Relaxed structures: Cmcm Hf3AlN(001) on Pmc21 AlGaN2(100) [wurtzite (11-20)]

3 cells of Hf3AlN(001) on 2 of AlGaN2(100), with [3-10] along [01-1]; the film is strained by +2.9% and −4.0% in the plane and +0.1% along its normal. The learned potential PET-MAD placed the film on the substrate, for up to three pairs of terminations. DFT then relaxed up to 6 Å on each side of the interface, with the rest of the substrate held and the rest of the film rigid, and the same atoms of each slab alone.

The interface (33 Al, 24 Ga, 27 Hf and 57 N atoms), relaxed in r2SCAN+rVV10:
141
Lattice="5.0877 5.4351 0 -5.0877 5.4351 0 0 0 44.8" pbc="T T F"
N 0.689 3.591 7.078
N -1.853 7.279 7.078
N 3.234 7.279 7.078
N 0.689 9.027 7.078
Al -0.094 1.993 7.29
Al -2.639 3.441 7.293
Al 2.449 3.441 7.293
Al -0.094 7.428 7.29
N 0.597 0.937 8.646
N -1.947 4.497 8.648
Ga 0.01 4.534 8.596
N 3.14 4.497 8.648
Ga -2.534 6.335 8.594
Ga 2.554 6.335 8.594
N 0.597 6.372 8.646
Ga 0.01 9.969 8.596
Al 0.003 1.819 10.237
Al -2.542 3.615 10.238
N 0.65 3.593 10.212
Al 2.545 3.615 10.238
N -1.893 7.277 10.212
Al 0.003 7.254 10.237
N 3.195 7.277 10.212
N 0.65 9.028 10.212
N 0.588 0.94 11.79
N -1.956 4.494 11.79
Ga 0.003 4.521 11.786
N 3.132 4.494 11.79
Ga -2.541 6.348 11.786
Ga 2.547 6.348 11.786
N 0.588 6.375 11.79
Ga 0.004 9.956 11.786
Al 0 1.816 13.355
Al -2.544 3.619 13.355
N 0.655 3.581 13.355
Al 2.544 3.619 13.355
N -1.889 7.289 13.355
Al 0 7.251 13.355
N 3.199 7.289 13.355
N 0.655 9.017 13.355
N 0.58 0.944 14.925
N -1.963 4.491 14.925
Ga -0.002 4.52 14.925
N 3.124 4.491 14.925
Ga -2.546 6.35 14.925
N 0.58 6.379 14.925
Ga 2.542 6.35 14.925
Ga -0.002 9.955 14.925
Al 0 1.816 16.496
Al -2.544 3.619 16.496
N 0.655 3.581 16.496
Al 2.544 3.619 16.496
N -1.889 7.289 16.496
Al 0 7.251 16.496
N 3.199 7.289 16.496
N 0.655 9.017 16.496
N 0.58 0.944 18.067
N -1.963 4.491 18.067
Ga -0.002 4.52 18.067
N 3.124 4.491 18.067
Ga -2.546 6.35 18.067
N 0.58 6.379 18.067
Ga 2.542 6.35 18.067
Ga -0.002 9.955 18.067
Al 0.001 1.819 19.64
Al -2.545 3.617 19.623
N 0.655 3.586 19.633
Al 2.545 3.614 19.639
N -1.893 7.283 19.641
N 3.195 7.283 19.636
N 0.652 9.023 19.637
Al -0.003 7.255 19.651
N 0.582 0.955 21.227
N -1.948 4.499 21.171
Ga 0.006 4.547 21.184
N 3.123 4.489 21.209
Ga 2.532 6.337 21.199
Ga -2.542 6.353 21.22
N 0.578 6.398 21.246
Ga -0.019 9.967 21.191
Al -2.558 3.604 22.703
N 0.669 9.014 22.741
Al -0.017 1.877 22.771
N 0.677 3.641 22.766
Al 2.6 3.643 22.834
N -1.884 7.288 22.783
N 3.18 7.274 22.759
Al 0.001 7.259 22.856
Ga 0.201 10.092 24.249
N -2.123 4.475 24.265
Ga -0.166 4.538 24.287
N 3.383 4.482 24.333
N 0.539 1.118 24.4
Ga 2.598 6.3 24.377
Ga -2.515 6.412 24.415
N 0.512 6.473 24.546
Hf 0.696 2.543 26.014
Hf -2.68 2.994 26.071
Hf -1.192 8.164 26.156
N 0.589 9.618 26.273
N 2.188 4.055 26.694
Hf 0.61 5.512 26.696
Hf 3.889 5.511 26.668
N -1.06 4.136 26.755
Hf -2.703 5.593 27.127
Al 2.246 6.837 28.646
Al 0.494 1.361 28.688
Al -0.947 6.875 28.713
Hf 0.583 9.149 28.69
Hf 2.297 3.547 28.771
Hf -1.094 3.595 28.799
Hf 3.949 5.531 30.548
Hf -2.776 5.56 30.49
Hf 0.61 5.521 30.554
N -1.1 4.125 30.959
N 2.291 4.125 30.959
N 0.595 9.56 30.959
Hf 0.595 2.718 31.343
Hf -1.101 8.153 31.343
Hf 2.291 8.153 31.343
Al -1.1 1.4 33.155
Hf -1.1 4.616 33.165
Hf 2.292 4.616 33.165
Al -2.796 6.835 33.155
Al 0.596 6.835 33.155
Hf 0.596 10.052 33.165
Hf 0.595 2.709 34.982
Hf -1.101 8.144 34.982
Hf 2.291 8.144 34.982
N -1.103 4.117 35.334
N 2.289 4.117 35.334
N 0.593 9.552 35.334
Hf -2.8 5.539 35.759
Hf 0.592 5.539 35.759
Hf 3.984 5.539 35.759
Hf -1.103 3.611 37.445
Hf 2.289 3.611 37.445
Hf 0.593 9.046 37.445
Al 0.594 1.314 37.747
Al -1.102 6.749 37.747
Al 2.29 6.749 37.747

The strained slab of Cmcm Hf3AlN(001) alone (9 Al, 27 Hf and 9 N atoms), relaxed in r2SCAN+rVV10:
45
Lattice="5.0877 5.4351 0 -5.0877 5.4351 0 0 0 25.6" pbc="T T F"
Hf 0.597 2.74 6.997
Hf -1.099 8.176 6.996
Hf 2.293 8.176 6.996
N -1.1 4.107 7.231
N 2.292 4.108 7.231
N 0.596 9.543 7.231
Hf -2.797 5.561 7.724
Hf 0.595 5.561 7.724
Hf 3.987 5.561 7.724
Al 0.595 1.475 9.51
Hf -1.101 3.714 9.545
Hf 2.291 3.713 9.545
Al -1.1 6.91 9.51
Al 2.291 6.91 9.51
Hf 0.595 9.149 9.545
Hf -2.796 5.62 11.358
Hf 0.596 5.62 11.358
Hf 3.987 5.62 11.358
N -1.101 4.211 11.76
N 2.291 4.211 11.76
N 0.595 9.646 11.76
Hf 0.595 2.804 12.144
Hf -1.101 8.239 12.144
Hf 2.291 8.239 12.144
Al -1.1 1.486 13.956
Hf -1.1 4.702 13.965
Hf 2.292 4.702 13.965
Al -2.796 6.921 13.956
Al 0.596 6.921 13.956
Hf 0.596 10.137 13.965
Hf 0.595 2.794 15.782
Hf -1.101 8.229 15.782
Hf 2.291 8.229 15.782
N -1.103 4.202 16.135
N 2.289 4.202 16.135
N 0.593 9.637 16.135
Hf -2.8 5.625 16.56
Hf 0.592 5.625 16.56
Hf 3.984 5.625 16.56
Hf -1.103 3.696 18.246
Hf 2.289 3.696 18.246
Hf 0.593 9.132 18.246
Al 0.594 1.399 18.547
Al -1.102 6.835 18.547
Al 2.29 6.835 18.547

The interface (33 Al, 24 Ga, 27 Hf and 57 N atoms), relaxed in r2SCAN+rVV10:
141
Lattice="5.0877 5.4351 0 -5.0877 5.4351 0 0 0 44.8" pbc="T T F"
N 0.616 0.947 7.172
N -1.93 4.485 7.172
N 3.158 4.485 7.172
N 0.616 6.382 7.172
Ga -0.12 4.695 7.352
Ga -2.664 6.171 7.352
Ga 2.424 6.171 7.352
Ga -0.12 10.13 7.352
Al 0.004 1.836 8.68
Al -2.543 3.597 8.679
N 0.656 3.588 8.706
Al 2.545 3.597 8.679
N -1.884 7.28 8.705
Al 0.004 7.271 8.68
N 3.203 7.28 8.705
N 0.656 9.024 8.706
N 0.579 0.952 10.282
N -1.966 4.481 10.281
Ga -0.004 4.528 10.306
N 3.122 4.481 10.281
Ga -2.547 6.341 10.305
Ga 2.541 6.341 10.305
N 0.579 6.388 10.282
Ga -0.004 9.963 10.306
Al -0.002 1.818 11.856
Al -2.546 3.617 11.856
N 0.649 3.585 11.855
Al 2.541 3.617 11.856
N -1.894 7.285 11.855
Al -0.002 7.253 11.856
N 3.194 7.285 11.855
N 0.649 9.02 11.855
N 0.58 0.944 13.424
N -1.963 4.491 13.424
Ga -0.002 4.52 13.424
N 3.124 4.491 13.424
Ga -2.546 6.35 13.424
N 0.58 6.379 13.424
Ga 2.542 6.35 13.424
Ga -0.002 9.955 13.424
Al 0 1.816 14.995
Al -2.544 3.619 14.995
N 0.655 3.581 14.995
Al 2.544 3.619 14.995
N -1.889 7.289 14.995
Al 0 7.251 14.995
N 3.199 7.289 14.995
N 0.655 9.017 14.995
N 0.58 0.944 16.566
N -1.963 4.491 16.566
Ga -0.002 4.52 16.566
N 3.124 4.491 16.566
Ga -2.546 6.35 16.566
N 0.58 6.379 16.566
Ga 2.542 6.35 16.566
Ga -0.002 9.955 16.566
Al 0 1.816 18.136
Al -2.544 3.619 18.136
N 0.655 3.581 18.136
Al 2.544 3.619 18.136
N -1.889 7.289 18.136
Al 0 7.251 18.136
N 3.199 7.289 18.136
N 0.655 9.017 18.136
N 0.584 0.945 19.702
N -1.958 4.494 19.697
Ga 0.001 4.521 19.715
N 3.131 4.497 19.688
Ga -2.544 6.348 19.685
Ga 2.544 6.346 19.71
N 0.589 6.377 19.725
Ga -0.001 9.955 19.716
Al 2.549 3.625 21.249
N -1.86 7.296 21.224
Al -0.02 1.821 21.269
Al -2.544 3.603 21.25
N 0.651 3.598 21.309
Al 0.026 7.261 21.306
N 3.179 7.276 21.282
N 0.659 9.025 21.299
Ga -2.556 6.309 22.715
N 0.624 0.907 22.773
N -1.967 4.477 22.807
N 3.154 4.528 22.773
Ga -0.027 4.57 22.884
Ga 2.609 6.389 22.948
Ga 0.021 9.953 22.897
N 0.567 6.451 22.983
Al 0.342 1.911 24.329
Al -2.511 3.486 24.349
Al 2.534 3.699 24.322
N -2.175 7.295 24.294
N -1.531 1.88 24.365
Al -0.326 7.378 24.44
N 0.644 3.765 24.501
N 0.633 9.029 24.572
Hf 0.96 5.212 26.143
Hf -2.458 5.666 26.077
N 0.712 1.34 26.199
Hf 4.09 5.367 26.186
N -0.596 6.758 26.32
Hf -1.009 2.808 26.631
N 2.434 6.725 26.693
Hf 0.892 8.228 26.887
Hf 2.571 2.804 27.073
Hf 0.79 0.932 28.652
Al 0.716 4.034 28.66
Al -2.555 4.136 28.678
Hf -0.858 6.335 28.69
Al -0.772 9.525 28.701
Hf 2.539 6.229 28.78
Hf -0.899 2.781 30.537
Hf 2.517 2.799 30.488
Hf 0.849 8.22 30.516
N 0.823 1.381 30.927
N -0.873 6.816 30.927
N 2.519 6.816 30.927
Hf -2.569 5.409 31.311
Hf 0.823 5.409 31.311
Hf 4.215 5.409 31.311
Hf 0.824 1.872 33.133
Al -0.872 4.09 33.123
Al 2.52 4.09 33.123
Hf -0.872 7.307 33.133
Hf 2.519 7.307 33.133
Al 0.824 9.525 33.123
Hf -2.569 5.399 34.95
Hf 0.823 5.399 34.95
Hf 4.215 5.399 34.95
N 0.821 1.372 35.302
N -0.875 6.807 35.302
N 2.517 6.807 35.302
Hf -0.876 2.794 35.727
Hf 2.516 2.794 35.727
Hf 0.82 8.229 35.727
Hf -4.267 6.301 37.413
Hf -0.875 6.301 37.413
Hf 2.517 6.301 37.413
Al -2.57 4.004 37.715
Al 0.822 4.004 37.715
Al -0.874 9.44 37.715

The interface (33 Al, 24 Ga, 27 Hf and 57 N atoms), relaxed in r2SCAN+rVV10:
141
Lattice="5.0877 5.4351 0 -5.0877 5.4351 0 0 0 44.8" pbc="T T F"
N 0.689 3.591 7.1
N -1.853 7.279 7.1
N 3.234 7.279 7.1
N 0.689 9.027 7.1
Al -0.094 1.993 7.312
Al -2.639 3.441 7.315
Al 2.449 3.441 7.315
Al -0.094 7.428 7.312
Ga 0.01 4.534 8.618
Ga -2.534 6.335 8.616
Ga 2.554 6.335 8.616
Ga 0.01 9.969 8.618
N 0.597 0.937 8.668
N -1.947 4.497 8.67
N 3.14 4.497 8.67
N 0.597 6.372 8.668
N 0.65 3.593 10.234
N -1.893 7.277 10.234
N 3.195 7.277 10.234
N 0.65 9.028 10.234
Al 0.003 1.819 10.259
Al -2.542 3.615 10.259
Al 2.545 3.615 10.259
Al 0.003 7.254 10.259
N 0.588 0.94 11.812
N -1.956 4.494 11.812
Ga 0.003 4.521 11.808
N 3.132 4.494 11.812
Ga -2.541 6.348 11.808
Ga 2.547 6.348 11.808
N 0.588 6.375 11.812
Ga 0.004 9.956 11.808
Al 0 1.816 13.377
Al -2.544 3.619 13.377
N 0.655 3.581 13.377
Al 2.544 3.619 13.377
N -1.889 7.289 13.377
Al 0 7.251 13.377
N 3.199 7.289 13.377
N 0.655 9.017 13.377
N 0.58 0.944 14.947
N -1.963 4.491 14.947
Ga -0.002 4.52 14.947
N 3.124 4.491 14.947
Ga -2.546 6.35 14.947
N 0.58 6.379 14.947
Ga 2.542 6.35 14.947
Ga -0.002 9.955 14.947
Al 0 1.816 16.518
Al -2.544 3.619 16.518
N 0.655 3.581 16.518
Al 2.544 3.619 16.518
N -1.889 7.289 16.518
Al 0 7.251 16.518
N 3.199 7.289 16.518
N 0.655 9.017 16.518
N 0.58 0.944 18.089
N -1.963 4.491 18.089
Ga -0.002 4.52 18.089
N 3.124 4.491 18.089
Ga -2.546 6.35 18.089
N 0.58 6.379 18.089
Ga 2.542 6.35 18.089
Ga -0.002 9.955 18.089
N 0.648 3.573 19.649
Al -0.005 1.806 19.665
Al -2.543 3.622 19.67
Al 2.54 3.616 19.656
Al -0.002 7.242 19.659
N -1.895 7.283 19.667
N 3.196 7.29 19.654
N 0.657 9.006 19.651
N 0.572 0.906 21.227
Ga -0.013 4.503 21.208
N 3.131 4.496 21.215
Ga -2.568 6.359 21.236
N 0.582 6.352 21.221
Ga 2.545 6.351 21.219
Ga -0.003 9.929 21.213
N -1.969 4.509 21.262
N 0.682 3.476 22.701
Al 0.021 1.714 22.85
Al -2.54 3.639 22.848
Al 2.552 3.672 22.808
Al -0.03 7.203 22.794
N -1.896 7.329 22.797
N 3.205 7.32 22.761
N 0.652 8.961 22.782
Ga 0.116 4.285 24.275
N 3.05 4.7 24.308
N 0.391 6.241 24.335
Ga 2.34 6.561 24.315
Ga -0.084 9.899 24.289
N 0.726 0.807 24.362
Ga -2.376 6.427 24.402
N -1.915 4.381 24.522
Al -2.151 3.113 26.078
Al 1.086 3.24 26.409
Hf -3.862 5.592 26.44
Hf -0.4 5.669 26.384
Al -0.036 8.562 26.43
Hf 3.174 5.28 26.455
Hf -2.075 7.457 28.132
Hf -0.412 1.95 28.287
Hf 1.426 7.387 28.311
N 3.034 5.939 28.646
N -3.745 5.983 28.649
N -0.375 6.001 28.616
Hf -2.059 4.569 28.874
Hf 1.313 4.568 28.935
Hf -0.344 10.008 29.021
Al -0.381 3.285 30.821
Al 3.015 3.261 30.817
Hf -3.774 6.48 30.827
Hf -0.351 6.477 30.815
Al 1.361 8.709 30.832
Hf 3.037 6.44 30.856
Hf -2.059 4.572 32.667
Hf 1.333 4.572 32.667
Hf -0.363 10.007 32.667
N -3.755 5.978 33.053
N -0.364 5.978 33.053
N 3.028 5.978 33.053
Hf -0.364 1.957 33.419
Hf -2.059 7.392 33.419
Hf 1.332 7.393 33.419
Hf -3.754 5.484 35.241
Hf -0.362 5.484 35.241
Hf 3.03 5.484 35.241
Al -2.054 3.233 35.273
Al 1.338 3.233 35.273
Al -0.358 8.668 35.273
Hf -0.365 1.922 37.097
Hf -2.061 7.357 37.097
Hf 1.331 7.357 37.097
N -3.759 5.889 37.555
N -0.368 5.889 37.555
N 3.024 5.889 37.555
Hf -2.059 4.541 37.755
Hf 1.333 4.541 37.755
Hf -0.363 9.976 37.755

The strained slab of Cmcm Hf3AlN(001) alone (9 Al, 27 Hf and 9 N atoms), relaxed in r2SCAN+rVV10:
45
Lattice="5.0877 5.4351 0 -5.0877 5.4351 0 0 0 25.6" pbc="T T F"
Al -2.074 3.086 6.997
Al 1.319 3.086 6.997
Al -0.378 8.521 6.997
Hf -3.769 5.379 7.348
Hf -0.377 5.379 7.348
Hf 3.015 5.38 7.348
Hf -0.377 1.875 8.978
Hf -2.073 7.31 8.978
Hf 1.318 7.31 8.978
N -3.769 5.855 9.439
N -0.377 5.855 9.439
N 3.015 5.855 9.439
Hf -2.073 4.45 9.812
Hf 1.319 4.45 9.812
Hf -0.377 9.886 9.812
Al -0.377 3.136 11.635
Hf -3.769 6.34 11.619
Hf -0.377 6.34 11.619
Hf 3.015 6.34 11.619
Al -2.073 8.572 11.635
Al 1.319 8.571 11.635
Hf -2.073 4.452 13.462
Hf 1.319 4.452 13.462
Hf -0.377 9.887 13.462
N -3.769 5.859 13.847
N -0.377 5.859 13.847
N 3.015 5.859 13.847
Hf -0.377 1.838 14.213
Hf -2.073 7.273 14.213
Hf 1.319 7.273 14.213
Hf -3.767 5.364 16.035
Hf -0.376 5.364 16.035
Hf 3.016 5.364 16.035
Al -2.067 3.113 16.068
Al 1.324 3.113 16.068
Al -0.372 8.548 16.068
Hf -0.379 1.802 17.892
Hf -2.075 7.237 17.892
Hf 1.317 7.237 17.892
N -3.773 5.77 18.349
N -0.381 5.77 18.349
N 3.011 5.77 18.349
Hf -2.073 4.422 18.549
Hf 1.319 4.422 18.549
Hf -0.377 9.857 18.549
